Relaxed structures from a DFT study of one N2 molecule in phosphosilicate glass with one P to eight Si (modelled as Si32P4O74)

They can include metastable forms, forms that only their symmetry keeps from distorting, and reference structures, such as a clean host or a free molecule. Many lattices were held, and may come from another functional. Learned potentials proposed many of the starting structures, and made any amorphous part.

A cell of the film with one added N2 (2 N, 74 O, 4 P and 32 Si atoms), relaxed in r2SCAN+rVV10:
112
Lattice="11.5615 0.1275 0.0346 0.1273 11.7925 -0.2104 0.0342 -0.2102 11.7808" pbc="T T T"
O 5.036 10.478 0.211
O 10.019 3.66 0.345
O 9.461 8.384 0.28
O 1.786 10.766 0.877
N 7.505 1.126 1.039
O 3.753 3.724 1.3
O 11.125 6.646 1.287
N 6.518 1.468 1.422
O 1.621 5.248 1.531
O 5.793 8.204 1.582
Si 5.101 9.674 1.586
Si 9.851 7.639 1.653
Si 9.904 3.513 1.944
O 3.981 6.343 2.05
Si 3.13 4.975 2.141
O 8.697 6.681 2.206
O 3.621 9.414 2.178
P 0.34 5.679 2.332
Si 2.255 10.261 2.33
O 8.442 4.061 2.353
O 10.114 2.021 2.481
O 11.088 4.465 2.53
O 5.951 10.721 2.506
Si 5.355 6.993 2.597
O 6.385 5.749 2.654
O 10.222 8.646 2.82
O 10.627 11.237 2.783
Si 7.944 5.482 2.964
O 1.074 9.388 2.963
O 2.632 11.508 3.276
Si 11.1 9.821 3.433
Si 10.449 0.922 3.626
O 0.56 6.351 3.602
O 2.959 4.653 3.696
O 8.108 10.107 3.722
P 6.813 10.768 3.794
O 5.275 7.669 4.077
O 0.354 1.093 4.186
O 2.767 2.185 4.209
O 6.744 0.517 4.301
Si 1.932 0.838 4.471
O 8.225 5.396 4.551
O 9.323 1.006 4.795
Si 2.451 3.639 4.829
O 5.859 10.174 4.885
O 11.056 9.952 5.048
Si 7.814 1.329 5.244
O 7.548 2.915 5.191
O 0.894 3.714 5.242
Si 5.647 8.607 5.337
Si 8.397 4.233 5.675
O 9.947 3.816 5.795
O 1.899 9.098 5.772
O 2.132 0.462 6.031
O 6.977 8.083 6.074
O 3.296 3.94 6.17
O 2.939 6.585 6.151
Si 0.445 9.61 6.304
Si 11.385 3.453 6.433
O 4.436 8.698 6.38
Si 2.93 8.153 6.575
O 7.413 0.751 6.74
O 11.595 1.918 6.914
Si 3.61 5.324 6.926
O 7.772 4.819 7.039
O 5.217 5.458 6.968
O 0.513 10.975 7.194
Si 1.098 0.641 7.276
O 11.469 8.569 7.292
O 9.15 7.535 7.448
Si 7.617 7.994 7.552
O 0.11 4.228 7.697
O 8.937 2.332 7.93
Si 6.529 5.377 7.898
P 7.917 1.308 8.118
O 2.525 8.271 8.122
Si 10.468 7.87 8.311
O 7.546 9.406 8.303
O 3.024 5.291 8.415
O 6.835 6.875 8.425
O 1.939 1.063 8.6
O 8.277 0.03 8.915
O 6.646 1.858 8.88
O 11.059 6.534 8.959
O 6.28 4.45 9.193
Si 11.362 4.979 9.165
Si 7.621 10.566 9.402
O 10.178 8.844 9.554
Si 2.711 8.451 9.696
O 6.111 10.975 9.733
O 10.067 4.268 9.861
Si 2.551 5.456 9.938
O 4.201 9.051 9.914
Si 6.597 3.09 9.975
O 1.094 4.755 10.097
O 3.673 11.617 10.118
Si 2.321 0.863 10.162
O 10.103 1.714 10.325
O 1.588 9.439 10.288
O 2.534 7.006 10.39
Si 4.752 10.481 10.43
P 9.607 3.024 10.694
O 8.032 3.19 10.747
O 8.397 10.184 10.764
O 1.025 0.236 10.891
O 2.819 2.225 10.888
O 3.632 4.723 10.862
O 5.416 2.803 11.035
Si 9.784 9.378 11.017
Si 0.966 10.55 11.294
Si 3.913 3.263 11.475
O 10.975 10.311 11.581
